Relaxed point defects in SnWO4 (Pnna)

Each is one defect in a periodic cell, named by the atoms that it adds and removes. Nearby atoms may have rearranged, and its site needn't be the most stable one. Unless it was free, the lattice is the bulk crystal's, which may come from another functional.

One interstitial Sb atom (O64SbSn16W16, charge -3), loosely relaxed in r2SCAN:
97
Lattice="11.2598 0 0 5.6299 0 -10.032 0 11.7166 0" pbc="T T T"
O 14.824 8.255 -10.026
O 7.528 3.149 -9.936
O 16.243 3.23 -9.936
O 10.672 10.512 -9.54
O 16.298 10.51 -9.54
O 9.09 1.133 -9.429
O 14.647 1.152 -9.437
Sn 12.623 0.007 -8.939
Sb 6.23 1.649 -8.873
W 10.553 8.728 -8.869
W 9.278 2.91 -8.772
W 14.62 2.979 -8.789
W 16.093 8.837 -8.797
Sn 6.969 5.899 -8.643
Sn 12.649 5.925 -8.626
Sn 7.845 10.914 -8.346
O 8.981 4.647 -8.09
O 14.646 4.721 -8.083
O 10.723 7.023 -8.051
O 5.112 7.071 -8.032
O 6.444 9.334 -7.563
O 9.141 9.293 -7.626
O 14.8 9.303 -7.55
O 7.64 2.406 -7.483
O 10.515 2.412 -7.5
O 13.271 2.447 -7.518
O 4.846 2.451 -7.453
O 11.978 9.304 -7.546
O 6.167 4.726 -7.02
O 11.796 4.715 -7.044
O 7.886 7.012 -7.01
O 13.513 7.069 -6.998
Sn 9.836 5.813 -6.471
Sn 4.196 5.946 -6.463
W 13.284 8.83 -6.285
W 11.988 3.018 -6.211
W 7.703 8.686 -6.152
Sn 4.297 0.04 -6.088
W 6.319 3.081 -6.128
Sn 9.992 0.089 -6.049
O 7.874 10.519 -5.61
O 13.527 10.575 -5.592
O 11.805 1.241 -5.477
O 6.178 1.28 -5.454
O 10.51 3.561 -5.051
O 13.333 3.534 -5.032
O 4.911 3.593 -4.97
O 7.72 3.601 -5.024
O 3.522 8.304 -5.001
O 6.328 8.273 -5.033
O 9.155 8.279 -4.998
O 11.973 8.339 -5.031
O 3.374 1.238 -4.574
O 8.983 1.247 -4.595
O 5.093 10.552 -4.459
O 10.69 10.586 -4.43
Sn 7.111 0.021 -3.975
Sn 12.782 0.058 -3.942
W 3.57 2.989 -3.77
W 9.132 3.005 -3.812
W 4.797 8.82 -3.74
W 10.553 8.833 -3.731
Sn 7.035 5.877 -3.553
Sn 12.691 5.903 -3.635
O 3.345 4.729 -3.04
O 8.997 4.751 -3.03
O 5.057 7.082 -3.011
O 10.706 7.078 -3.017
O 4.905 2.401 -2.576
O 7.718 2.438 -2.565
O 2.104 2.457 -2.585
O 10.522 2.495 -2.648
O 3.506 9.341 -2.528
O 6.342 9.293 -2.48
O 9.143 9.305 -2.518
O 11.98 9.336 -2.459
O 6.155 4.685 -1.989
O 11.86 4.709 -2.027
O 2.27 7.055 -2.006
O 7.904 7.025 -1.946
W 11.958 2.926 -1.488
Sn 4.204 5.89 -1.421
Sn 9.819 5.921 -1.424
W 6.348 2.91 -1.336
W 7.698 8.817 -1.304
W 2.026 8.766 -1.236
Sn 4.188 0.031 -1.083
Sn 9.793 11.69 -1.1
O 11.757 1.094 -0.915
O 6.202 1.178 -0.56
O 7.85 10.507 -0.473
O 2.359 10.442 -0.407
O 4.856 3.42 -0.025
O 7.692 3.449 -0.041
O 0.726 8.245 -0.02
O 3.589 8.197 -0.042
O 6.369 8.236 -0.018

One interstitial Sb atom (O64SbSn16W16, charge -1), loosely relaxed in r2SCAN:
97
Lattice="11.2598 0 0 5.6299 0 -10.032 0 11.7166 0" pbc="T T T"
O 10.552 3.448 -10.017
O 16.187 3.4 -10.006
O 9.142 8.237 -10.027
O 8.989 1.171 -9.462
O 14.633 1.165 -9.467
O 10.703 10.533 -9.48
O 16.322 10.517 -9.476
Sn 7.021 11.681 -8.864
Sn 12.653 11.706 -8.885
W 9.286 2.913 -8.765
W 14.841 2.916 -8.781
W 10.421 8.8 -8.765
W 16.102 8.768 -8.794
Sn 12.763 5.799 -8.475
Sn 6.906 5.895 -8.453
O 8.974 4.669 -8.091
O 10.717 7.053 -8.064
O 14.639 4.671 -8.019
O 5.066 7.033 -7.988
O 9.142 9.316 -7.557
O 14.755 9.261 -7.555
O 4.926 2.423 -7.511
O 10.543 2.4 -7.531
O 13.366 2.413 -7.495
O 7.728 2.456 -7.475
O 6.353 9.306 -7.536
O 11.961 9.28 -7.501
O 11.81 4.657 -6.999
O 7.893 7.048 -7.014
O 6.15 4.703 -6.902
O 13.513 7.005 -6.921
Sn 9.832 5.862 -6.508
W 6.374 2.887 -6.29
Sn 4.196 5.841 -6.336
W 7.62 8.804 -6.254
W 13.308 8.808 -6.297
W 12.081 2.913 -6.229
Sn 9.851 0.004 -6.132
Sn 4.219 11.705 -6.063
O 11.822 1.168 -5.551
O 7.884 10.543 -5.563
O 6.185 1.181 -5.519
O 13.509 10.519 -5.53
O 6.322 8.305 -5.067
O 10.557 3.417 -4.997
O 13.368 3.427 -5.013
O 7.707 3.467 -4.981
O 11.969 8.231 -5.011
O 3.532 8.267 -4.989
O 9.145 8.283 -5.024
O 4.893 3.424 -4.941
O 3.352 1.16 -4.457
O 9.04 1.181 -4.508
O 5.085 10.539 -4.461
O 10.669 10.523 -4.504
Sn 12.687 0.022 -3.916
Sn 7.001 11.652 -3.916
W 9.19 2.911 -3.831
Sn 7.21 5.714 -3.797
Sn 12.433 6.038 -3.849
W 10.484 8.806 -3.82
W 3.607 2.899 -3.718
W 4.814 8.772 -3.744
O 10.651 7.013 -3.057
O 9.028 4.682 -3.048
O 5.174 7.086 -3.047
O 3.301 4.601 -2.929
O 2.052 2.335 -2.493
O 4.913 2.362 -2.482
O 7.765 2.358 -2.477
O 10.553 2.45 -2.507
O 9.131 9.246 -2.532
O 3.498 9.272 -2.505
O 6.377 9.344 -2.508
O 11.95 9.306 -2.494
O 6.326 4.596 -2.103
O 2.107 7.027 -2.087
O 12.068 4.723 -1.871
O 7.691 6.962 -1.886
Sn 9.788 5.885 -1.411
W 11.959 2.783 -1.282
W 6.457 2.871 -1.275
W 1.998 8.84 -1.251
W 7.7 8.858 -1.292
Sb 2.67 5.313 -1.097
Sn 5.593 6.348 -1.054
Sn 4.247 0.039 -1.042
Sn 9.823 11.688 -1.041
O 0.548 1.107 -0.5
O 6.196 1.161 -0.501
O 2.202 10.512 -0.487
O 7.901 10.55 -0.496
O 2.118 3.395 -0.071
O 6.318 8.305 -0.068
O 7.739 3.431 -0.008
O 0.692 8.243 -0.026
O 9.16 8.255 -0.004

One interstitial Sb atom (O64SbSn16W16, charge +1), loosely relaxed in r2SCAN:
97
Lattice="11.2598 0 0 5.6299 0 -10.032 0 11.7166 0" pbc="T T T"
O 16.202 3.404 -10.018
O 6.364 8.217 -10.018
O 9.156 8.192 -10.025
O 14.808 8.219 -10.006
O 8.989 1.173 -9.466
O 14.643 1.164 -9.462
O 10.701 10.487 -9.49
O 16.325 10.469 -9.503
Sn 12.679 0.027 -8.879
Sn 7.046 11.715 -8.872
W 9.31 2.921 -8.783
W 14.847 2.931 -8.803
W 10.319 8.785 -8.783
W 15.974 8.783 -8.759
Sn 12.771 5.808 -8.477
Sn 6.895 5.9 -8.455
O 8.997 4.681 -8.121
O 14.648 4.685 -8.033
O 5.085 7.083 -7.958
O 10.743 7.102 -8.025
O 4.938 2.438 -7.522
O 10.555 2.407 -7.547
O 13.37 2.426 -7.512
O 7.736 2.479 -7.488
O 9.163 9.339 -7.526
O 11.972 9.332 -7.464
O 14.785 9.311 -7.502
O 6.36 9.355 -7.546
O 11.813 4.672 -6.995
O 7.894 7.096 -7.044
O 6.155 4.723 -6.888
O 13.518 7.075 -6.944
Sn 9.856 5.816 -6.52
W 6.373 2.882 -6.316
Sn 4.2 5.808 -6.326
W 7.511 8.806 -6.277
W 13.17 8.808 -6.251
Sn 9.864 0.005 -6.154
W 12.098 2.912 -6.24
Sn 4.215 0.001 -6.065
O 11.832 1.163 -5.569
O 6.198 1.182 -5.533
O 7.896 10.489 -5.536
O 13.535 10.482 -5.493
O 6.329 8.269 -5.055
O 10.565 3.409 -5.01
O 13.375 3.426 -5.022
O 7.708 3.482 -4.976
O 3.535 8.222 -4.973
O 9.146 8.229 -5.008
O 4.899 3.428 -4.946
O 12.001 8.226 -4.947
O 3.351 1.158 -4.453
O 9.043 1.169 -4.524
O 5.085 10.5 -4.478
O 10.663 10.46 -4.534
Sn 12.698 0.065 -3.911
Sn 7.234 5.595 -3.892
Sn 7.006 11.678 -3.927
W 9.209 2.891 -3.845
Sn 12.42 5.982 -3.826
W 10.337 8.795 -3.805
W 3.62 2.903 -3.719
W 4.707 8.776 -3.736
O 9.041 4.684 -3.073
O 10.664 7.049 -3.037
O 5.156 7.145 -3.008
O 3.305 4.602 -2.926
O 2.053 2.336 -2.508
O 7.782 2.343 -2.493
O 4.925 2.357 -2.492
O 10.563 2.454 -2.518
O 3.522 9.314 -2.468
O 9.166 9.276 -2.48
O 6.395 9.394 -2.499
O 11.943 9.354 -2.467
O 6.347 4.582 -2.147
O 2.114 7.067 -2.093
O 12.072 4.743 -1.882
O 7.701 7.007 -1.874
Sn 9.764 5.85 -1.417
W 6.474 2.845 -1.289
W 11.969 2.781 -1.292
W 7.585 8.858 -1.274
W 1.878 8.83 -1.247
Sb 2.668 5.315 -1.089
Sn 5.621 6.262 -1.1
Sn 4.231 0.027 -1.047
Sn 9.818 11.694 -1.047
O 0.56 1.105 -0.518
O 6.22 1.149 -0.512
O 2.231 10.47 -0.455
O 7.929 10.514 -0.457
O 2.138 3.411 -0.099
O 4.942 3.445 -0.007
O 7.757 3.434 -0.034
O 6.349 8.307 -0.025

One interstitial Sb atom (O64SbSn16W16, charge +3), loosely relaxed in r2SCAN:
97
Lattice="11.2598 0 0 5.6299 0 -10.032 0 11.7166 0" pbc="T T T"
O 13.356 3.502 -10.03
O 6.371 8.224 -9.997
O 9.172 8.22 -10.028
O 11.962 8.208 -10.009
O 14.776 8.302 -9.978
O 10.543 3.391 -9.942
O 8.968 1.149 -9.553
O 14.63 1.205 -9.566
O 10.655 10.489 -9.553
O 16.352 10.532 -9.56
Sn 12.688 0.019 -8.983
Sn 14.029 6.28 -8.972
Sn 7.008 11.709 -8.977
Sb 11.109 5.382 -8.897
W 15.016 2.867 -8.767
W 10.305 8.85 -8.772
W 16.022 8.885 -8.76
W 9.252 2.782 -8.725
Sn 6.879 5.926 -8.618
O 9.262 4.702 -8.157
O 4.874 7 -8.127
O 14.762 4.566 -7.903
O 10.531 7.07 -7.898
O 4.946 2.311 -7.563
O 13.332 2.347 -7.572
O 7.692 2.47 -7.565
O 10.451 2.279 -7.494
O 6.321 9.308 -7.514
O 11.949 9.31 -7.547
O 9.108 9.362 -7.548
O 14.837 9.387 -7.517
O 11.724 4.554 -7.113
O 6.169 4.67 -6.973
O 7.796 7.064 -6.986
O 13.596 7.13 -7.017
W 12.161 2.902 -6.312
W 13.146 8.781 -6.296
W 6.504 2.936 -6.207
Sn 4.351 5.711 -6.192
Sn 9.537 6.038 -6.156
W 7.503 8.823 -6.217
Sn 9.863 0.034 -6.104
Sn 4.177 11.66 -6.118
O 13.525 10.51 -5.563
O 6.22 1.246 -5.499
O 11.804 1.206 -5.549
O 7.854 10.486 -5.481
O 4.868 3.47 -5.077
O 13.333 3.492 -5.097
O 9.186 8.217 -5.095
O 10.546 3.448 -4.991
O 7.73 3.487 -5.035
O 11.997 8.237 -5.03
O 3.512 8.271 -4.983
O 6.331 8.261 -4.987
O 3.346 1.222 -4.536
O 8.978 1.218 -4.498
O 5.047 10.509 -4.479
O 10.705 10.484 -4.516
Sn 12.673 11.7 -3.959
Sn 7.032 0.03 -3.872
W 3.681 2.897 -3.765
W 9.364 2.915 -3.762
W 4.681 8.816 -3.753
W 10.343 8.804 -3.778
Sn 12.641 5.861 -3.708
Sn 6.994 5.865 -3.508
O 3.339 4.659 -3.106
O 10.697 7.048 -3.105
O 8.979 4.631 -3.01
O 5.057 7.086 -2.992
O 2.065 2.408 -2.565
O 9.14 9.297 -2.563
O 4.874 2.407 -2.542
O 7.687 2.4 -2.517
O 10.502 2.366 -2.485
O 3.514 9.333 -2.48
O 6.31 9.347 -2.478
O 11.934 9.292 -2.486
O 11.789 4.633 -2.052
O 6.117 4.636 -1.953
O 2.238 7.064 -2.031
O 7.891 7.094 -1.972
Sn 9.952 5.806 -1.56
Sn 4.073 5.899 -1.563
W 0.902 2.928 -1.267
W 1.886 8.78 -1.255
Sn 9.849 0.026 -1.165
W 6.551 2.929 -1.232
W 7.478 8.793 -1.243
Sn 4.202 11.684 -1.161
O 6.173 1.209 -0.55
O 0.558 1.219 -0.547
O 2.241 10.478 -0.522
O 7.891 10.494 -0.544
O 2.103 3.46 -0.048
O 10.531 3.467 -0.002

One interstitial Sb atom (O64SbSn16W16, charge +5), loosely relaxed in r2SCAN:
97
Lattice="11.2598 0 0 5.6299 0 -10.032 0 11.7166 0" pbc="T T T"
O 7.609 3.457 -9.973
O 13.295 3.504 -10.011
O 9.115 8.235 -9.972
O 11.993 8.304 -10.002
O 8.881 1.201 -9.48
O 14.515 1.182 -9.473
O 10.716 10.505 -9.477
O 16.428 10.601 -9.444
Sn 12.679 0.112 -9.055
Sn 7.005 11.669 -9.102
W 9.331 2.947 -8.774
W 14.959 2.935 -8.756
W 10.319 8.775 -8.786
Sn 7.069 5.915 -8.696
Sn 12.661 5.863 -8.661
W 16.006 8.841 -8.741
O 8.998 4.65 -8.069
O 14.639 4.638 -8.06
O 5.096 7.148 -8.024
O 10.746 7.123 -8.017
O 4.952 2.403 -7.604
O 10.548 2.358 -7.587
O 13.342 2.401 -7.536
O 6.431 9.382 -7.543
O 9.224 9.426 -7.468
O 14.827 9.384 -7.499
O 7.798 2.387 -7.34
O 11.926 9.463 -7.342
O 6.219 4.682 -7.054
O 7.899 7.106 -7.054
O 13.553 7.122 -7.051
O 11.825 4.64 -7.045
Sn 10.94 11.292 -6.601
Sn 4.176 5.932 -6.473
Sb 8.174 0.539 -6.443
Sn 9.873 5.841 -6.447
W 12.149 2.963 -6.289
W 7.548 8.743 -6.276
W 13.22 8.752 -6.183
W 6.378 3.114 -6.136
Sn 4.121 11.653 -6.054
O 6.412 1.146 -5.629
O 11.867 1.14 -5.598
O 13.525 10.494 -5.459
O 7.767 10.547 -5.437
O 4.856 3.358 -5.075
O 10.502 3.463 -5.087
O 13.296 3.427 -5.008
O 3.563 8.222 -5.002
O 6.356 8.248 -5.044
O 12.058 8.173 -4.97
O 9.169 8.275 -5.039
O 7.608 3.587 -4.934
O 8.899 1.306 -4.689
O 10.808 10.451 -4.689
O 3.323 1.181 -4.442
O 5.064 10.502 -4.437
Sn 12.644 0.03 -3.811
W 9.344 2.935 -3.795
W 10.34 8.804 -3.774
W 4.724 8.754 -3.707
W 3.618 2.861 -3.644
Sn 7.1 5.878 -3.574
Sn 12.647 5.853 -3.617
Sn 6.816 11.519 -3.617
O 3.394 4.633 -3.058
O 9.044 4.634 -3.035
O 5.107 7.096 -2.973
O 10.674 7.124 -3.034
O 10.546 2.33 -2.611
O 9.17 9.404 -2.557
O 2.1 2.401 -2.456
O 4.918 2.369 -2.543
O 7.745 2.397 -2.475
O 3.548 9.316 -2.476
O 6.404 9.36 -2.516
O 11.969 9.385 -2.52
O 6.168 4.643 -2.008
O 11.807 4.625 -1.991
O 2.205 7.102 -2.011
O 7.914 7.115 -1.924
Sn 4.254 5.789 -1.418
Sn 9.865 5.867 -1.409
W 6.553 2.953 -1.26
W 1.868 8.77 -1.291
W 0.832 2.958 -1.207
W 7.562 8.801 -1.207
Sn 9.832 0.03 -1.079
Sn 4.173 11.705 -1.038
O 0.513 1.198 -0.479
O 6.15 1.247 -0.489
O 2.28 10.513 -0.494
O 7.876 10.557 -0.471
O 10.431 3.418 -0.101
O 4.808 3.453 -0.061
O 0.715 8.284 -0.014
O 9.212 8.366 0.001

One interstitial Sb atom (O64SbSn16W16, charge -2, atomic moments summing to 0.9 μB), loosely relaxed in r2SCAN:
97
Lattice="11.2598 0 0 5.6299 0 -10.032 0 11.7166 0" pbc="T T T"
O 16.218 3.248 -9.971
O 14.825 8.258 -10.031
O 7.525 3.155 -9.932
O 10.67 10.513 -9.536
O 16.305 10.514 -9.531
O 9.074 1.14 -9.431
O 14.658 1.158 -9.439
Sn 12.628 0.005 -8.939
Sb 6.243 1.603 -8.876
W 10.555 8.725 -8.881
W 9.283 2.91 -8.772
W 14.636 2.984 -8.794
W 16.085 8.838 -8.796
Sn 6.965 5.902 -8.639
Sn 12.651 5.929 -8.619
Sn 7.849 10.888 -8.346
O 8.978 4.64 -8.085
O 14.653 4.719 -8.084
O 10.722 7.028 -8.049
O 5.112 7.077 -8.028
O 6.445 9.335 -7.562
O 9.137 9.295 -7.632
O 14.794 9.307 -7.552
O 7.648 2.4 -7.474
O 10.515 2.413 -7.505
O 4.856 2.455 -7.463
O 13.285 2.453 -7.524
O 11.979 9.306 -7.547
O 6.169 4.722 -7.015
O 11.797 4.709 -7.036
O 7.886 7.012 -7.006
O 13.516 7.069 -6.993
Sn 9.834 5.82 -6.471
Sn 4.195 5.954 -6.457
W 13.277 8.831 -6.287
W 12 3.015 -6.21
W 7.701 8.684 -6.152
Sn 4.277 0.034 -6.087
W 6.33 3.072 -6.14
Sn 9.984 0.088 -6.047
O 7.879 10.515 -5.608
O 13.526 10.571 -5.58
O 11.813 1.238 -5.49
O 6.173 1.273 -5.47
O 10.524 3.538 -5.047
O 13.347 3.524 -5.042
O 4.917 3.582 -4.967
O 7.715 3.595 -5.023
O 3.525 8.302 -5.003
O 6.329 8.269 -5.033
O 9.156 8.275 -5.003
O 11.972 8.336 -5.033
O 3.371 1.243 -4.555
O 8.99 1.256 -4.581
O 5.091 10.549 -4.465
O 10.691 10.584 -4.431
Sn 7.093 0.008 -3.98
Sn 12.77 0.051 -3.933
W 3.577 2.99 -3.771
W 9.142 3.009 -3.812
W 4.789 8.821 -3.741
W 10.549 8.832 -3.736
Sn 7.016 5.892 -3.559
Sn 12.681 5.913 -3.63
O 3.348 4.721 -3.044
O 9.005 4.742 -3.043
O 5.059 7.081 -3.012
O 10.707 7.083 -3.017
O 4.904 2.414 -2.566
O 7.725 2.446 -2.556
O 2.09 2.468 -2.576
O 10.531 2.499 -2.638
O 3.503 9.34 -2.532
O 6.338 9.296 -2.485
O 9.137 9.305 -2.526
O 11.98 9.341 -2.459
O 6.161 4.683 -1.984
O 11.861 4.719 -2.011
O 7.9 7.028 -1.951
O 2.269 7.055 -2.004
W 11.956 2.943 -1.471
Sn 4.201 5.897 -1.418
Sn 9.801 5.934 -1.42
W 6.361 2.911 -1.339
W 7.696 8.824 -1.313
W 2.016 8.765 -1.238
Sn 4.182 0.027 -1.082
Sn 9.796 11.684 -1.102
O 11.761 1.098 -0.904
O 6.202 1.187 -0.563
O 7.85 10.509 -0.477
O 2.364 10.435 -0.406
O 4.852 3.421 -0.02
O 7.697 3.453 -0.037
O 0.723 8.245 -0.022
O 3.59 8.194 -0.046
O 6.367 8.238 -0.021

One interstitial Sb atom (O64SbSn16W16, atomic moments summing to 0.9 μB), loosely relaxed in r2SCAN:
97
Lattice="11.2598 0 0 5.6299 0 -10.032 0 11.7166 0" pbc="T T T"
O 13.351 3.477 -10.023
O 16.181 3.451 -10.016
O 9.132 8.241 -10.019
O 14.748 8.292 -9.983
O 10.561 3.382 -9.938
O 14.633 1.194 -9.553
O 8.972 1.14 -9.546
O 10.636 10.527 -9.536
O 16.333 10.569 -9.53
Sn 12.701 0.009 -8.997
Sn 14.003 6.335 -9.006
Sn 7.003 11.696 -8.986
Sb 11.085 5.356 -8.891
W 14.966 2.877 -8.76
W 10.411 8.864 -8.768
W 16.114 8.878 -8.756
W 9.192 2.789 -8.712
Sn 6.905 5.922 -8.61
O 9.252 4.707 -8.176
O 4.876 6.966 -8.126
O 14.755 4.587 -7.935
O 10.521 7.05 -7.903
O 4.943 2.346 -7.553
O 9.089 9.329 -7.568
O 14.779 9.341 -7.559
O 10.481 2.293 -7.508
O 13.372 2.342 -7.537
O 7.746 2.483 -7.51
O 6.289 9.281 -7.512
O 11.923 9.291 -7.536
O 11.752 4.545 -7.123
O 6.171 4.676 -6.97
O 7.793 7.031 -6.974
O 13.586 7.08 -6.996
W 12.122 2.891 -6.315
W 13.242 8.774 -6.299
W 6.415 2.941 -6.175
Sn 4.339 5.778 -6.248
W 7.622 8.841 -6.212
Sn 9.879 0.043 -6.108
Sn 9.54 6.152 -6.104
Sn 4.177 11.654 -6.114
O 11.798 1.177 -5.559
O 13.522 10.54 -5.575
O 6.216 1.211 -5.524
O 7.837 10.539 -5.514
O 13.331 3.453 -5.089
O 9.156 8.22 -5.079
O 11.96 8.278 -5.059
O 10.557 3.432 -4.987
O 4.905 3.462 -5.011
O 7.723 3.453 -5.009
O 3.506 8.294 -4.997
O 6.309 8.306 -5.027
O 3.356 1.206 -4.522
O 8.984 1.202 -4.491
O 10.689 10.533 -4.493
O 5.044 10.551 -4.46
Sn 12.671 11.683 -3.964
Sn 7.019 0.021 -3.887
W 9.32 2.92 -3.785
W 4.77 8.813 -3.773
W 3.617 2.892 -3.733
Sn 12.639 5.874 -3.709
W 10.488 8.825 -3.727
Sn 6.984 5.868 -3.51
O 3.331 4.674 -3.111
O 10.693 6.997 -3.138
O 8.979 4.636 -3.017
O 5.054 7.049 -3.022
O 9.114 9.253 -2.576
O 2.095 2.415 -2.517
O 4.876 2.41 -2.525
O 7.707 2.398 -2.48
O 10.51 2.384 -2.507
O 3.487 9.296 -2.527
O 6.302 9.322 -2.482
O 11.918 9.267 -2.489
O 6.132 4.634 -1.96
O 11.797 4.639 -2.046
O 2.225 7.024 -2.023
O 7.872 7.044 -1.956
Sn 9.945 5.815 -1.57
Sn 4.057 5.915 -1.564
W 0.836 2.926 -1.252
W 7.57 8.794 -1.267
Sn 9.842 0.01 -1.158
W 6.509 2.927 -1.23
W 2.011 8.776 -1.222
Sn 4.219 11.712 -1.16
O 0.545 1.195 -0.561
O 6.17 1.182 -0.556
O 2.227 10.519 -0.553
O 7.883 10.531 -0.567
O 2.093 3.426 -0.031
O 0.682 8.267 -0.01
O 6.299 8.253 -0.016

One interstitial Sb atom (O64SbSn16W16, charge +2, atomic moments summing to 0.9 μB), loosely relaxed in r2SCAN:
97
Lattice="11.2598 0 0 5.6299 0 -10.032 0 11.7166 0" pbc="T T T"
O 16.195 3.428 -10.008
O 6.363 8.22 -10.02
O 9.152 8.194 -10.022
O 14.808 8.218 -10.015
O 8.987 1.184 -9.473
O 14.644 1.184 -9.468
O 10.706 10.486 -9.484
O 16.322 10.471 -9.504
Sn 12.674 0.016 -8.87
Sn 7.028 11.696 -8.875
W 9.348 2.92 -8.805
W 14.896 2.941 -8.812
W 10.317 8.781 -8.782
W 15.973 8.78 -8.763
Sn 12.76 5.818 -8.473
Sn 6.893 5.898 -8.457
O 8.975 4.652 -8.104
O 14.639 4.661 -8.012
O 5.08 7.076 -7.963
O 10.744 7.09 -8.031
O 6.359 9.349 -7.55
O 4.931 2.426 -7.507
O 7.718 2.449 -7.487
O 10.545 2.4 -7.548
O 13.355 2.401 -7.521
O 9.166 9.334 -7.523
O 11.974 9.319 -7.465
O 14.784 9.304 -7.505
O 11.809 4.652 -7.005
O 7.892 7.091 -7.042
O 6.16 4.703 -6.895
O 13.518 7.065 -6.932
Sn 9.839 5.825 -6.516
W 6.407 2.873 -6.326
W 12.147 2.911 -6.252
Sn 4.198 5.827 -6.322
W 7.511 8.807 -6.279
Sn 9.855 0.001 -6.16
W 13.17 8.807 -6.25
Sn 4.21 11.703 -6.062
O 11.819 1.188 -5.554
O 6.19 1.203 -5.506
O 7.893 10.496 -5.543
O 13.538 10.486 -5.496
O 6.33 8.274 -5.056
O 10.55 3.441 -5.023
O 13.373 3.433 -5.025
O 7.7 3.481 -4.967
O 3.539 8.223 -4.971
O 9.142 8.235 -5.01
O 4.888 3.453 -4.939
O 12.005 8.224 -4.941
O 3.355 1.175 -4.46
O 9.046 1.196 -4.534
O 5.086 10.5 -4.472
O 10.667 10.467 -4.538
Sn 12.684 0.052 -3.912
W 9.243 2.917 -3.869
Sn 7.215 5.62 -3.887
Sn 7.007 11.66 -3.92
Sn 12.408 6.007 -3.833
W 10.332 8.802 -3.806
W 3.672 2.898 -3.713
W 4.71 8.775 -3.733
O 9.029 4.677 -3.065
O 5.17 7.135 -3.012
O 10.653 7.054 -3.036
O 3.307 4.571 -2.91
O 2.041 2.306 -2.52
O 4.932 2.343 -2.482
O 7.785 2.319 -2.482
O 10.552 2.466 -2.519
O 3.528 9.307 -2.463
O 9.166 9.287 -2.484
O 6.399 9.389 -2.501
O 11.941 9.358 -2.47
O 6.343 4.565 -2.149
O 2.108 7.068 -2.098
O 12.083 4.726 -1.878
O 7.699 7.005 -1.878
Sn 9.739 5.879 -1.418
W 0.741 2.773 -1.321
W 6.528 2.842 -1.292
W 1.874 8.83 -1.252
W 7.588 8.868 -1.271
Sb 2.669 5.327 -1.081
Sn 5.61 6.264 -1.093
Sn 9.817 11.698 -1.05
Sn 4.225 0.003 -1.042
O 0.544 1.126 -0.503
O 6.219 1.175 -0.488
O 2.235 10.476 -0.462
O 7.925 10.521 -0.456
O 2.132 3.4 -0.11
O 4.934 3.467 -0.014
O 7.757 3.45 -0.024
O 6.345 8.303 -0.036

One interstitial Sb atom (O64SbSn16W16, charge +4, atomic moments summing to 0.9 μB), loosely relaxed in r2SCAN:
97
Lattice="11.2598 0 0 5.6299 0 -10.032 0 11.7166 0" pbc="T T T"
O 6.371 8.22 -10
O 11.98 8.2 -10.005
O 14.769 8.262 -9.955
O 10.568 3.432 -9.925
O 8.98 1.176 -9.571
O 14.626 1.203 -9.564
O 10.661 10.487 -9.558
O 16.347 10.522 -9.571
Sn 12.68 0.019 -8.978
Sn 14.101 6.294 -8.99
Sn 7.019 11.709 -8.99
Sb 11.136 5.389 -8.91
W 14.994 2.862 -8.77
W 10.313 8.847 -8.776
W 9.257 2.791 -8.724
W 16.032 8.896 -8.746
Sn 6.9 5.921 -8.61
O 9.286 4.725 -8.172
O 4.871 6.993 -8.129
O 14.727 4.594 -7.929
O 10.557 7.067 -7.914
O 4.93 2.34 -7.559
O 13.333 2.346 -7.568
O 7.7 2.495 -7.567
O 10.448 2.282 -7.495
O 6.323 9.297 -7.518
O 11.949 9.325 -7.541
O 9.117 9.352 -7.549
O 14.842 9.397 -7.516
O 11.736 4.549 -7.139
O 13.585 7.139 -7.111
O 6.155 4.677 -6.961
O 7.815 7.061 -6.981
W 12.161 2.906 -6.306
W 13.14 8.776 -6.301
W 6.503 2.944 -6.209
Sn 4.334 5.706 -6.19
Sn 9.564 6.033 -6.169
W 7.512 8.814 -6.216
Sn 9.872 0.024 -6.11
Sn 4.168 11.675 -6.112
O 13.511 10.489 -5.558
O 6.214 1.248 -5.512
O 11.809 1.207 -5.549
O 7.861 10.479 -5.489
O 4.867 3.469 -5.054
O 13.335 3.5 -5.095
O 9.189 8.212 -5.077
O 10.541 3.45 -4.997
O 7.726 3.491 -5.033
O 3.511 8.246 -5.001
O 11.991 8.206 -5.045
O 6.337 8.252 -4.989
O 3.336 1.224 -4.513
O 8.983 1.215 -4.503
O 5.041 10.496 -4.489
O 10.704 10.473 -4.506
Sn 7.031 0.027 -3.887
Sn 12.668 11.704 -3.947
W 3.675 2.903 -3.754
W 9.359 2.906 -3.77
W 4.677 8.807 -3.771
W 10.349 8.8 -3.767
Sn 12.632 5.856 -3.652
Sn 6.984 5.866 -3.529
O 3.336 4.662 -3.065
O 8.963 4.632 -3.007
O 10.685 7.039 -3.049
O 5.066 7.075 -2.996
O 2.026 2.445 -2.565
O 4.852 2.405 -2.52
O 7.675 2.395 -2.532
O 10.491 2.377 -2.489
O 3.521 9.317 -2.491
O 6.315 9.331 -2.482
O 9.152 9.292 -2.547
O 11.962 9.266 -2.5
O 6.105 4.64 -1.963
O 11.722 4.68 -1.987
O 2.276 7.036 -1.991
O 7.912 7.075 -1.968
Sn 9.873 5.801 -1.576
Sn 4.12 5.898 -1.563
Sn 9.839 0.033 -1.171
W 0.883 2.945 -1.25
W 6.545 2.924 -1.244
W 1.897 8.768 -1.248
W 7.485 8.794 -1.247
Sn 4.216 11.676 -1.174
O 6.169 1.213 -0.552
O 0.544 1.24 -0.535
O 2.25 10.471 -0.527
O 7.896 10.484 -0.542
O 2.097 3.477 -0.044
O 7.721 3.497 -0.012
O 10.501 3.48 -0.001
O 3.554 8.215 0.001
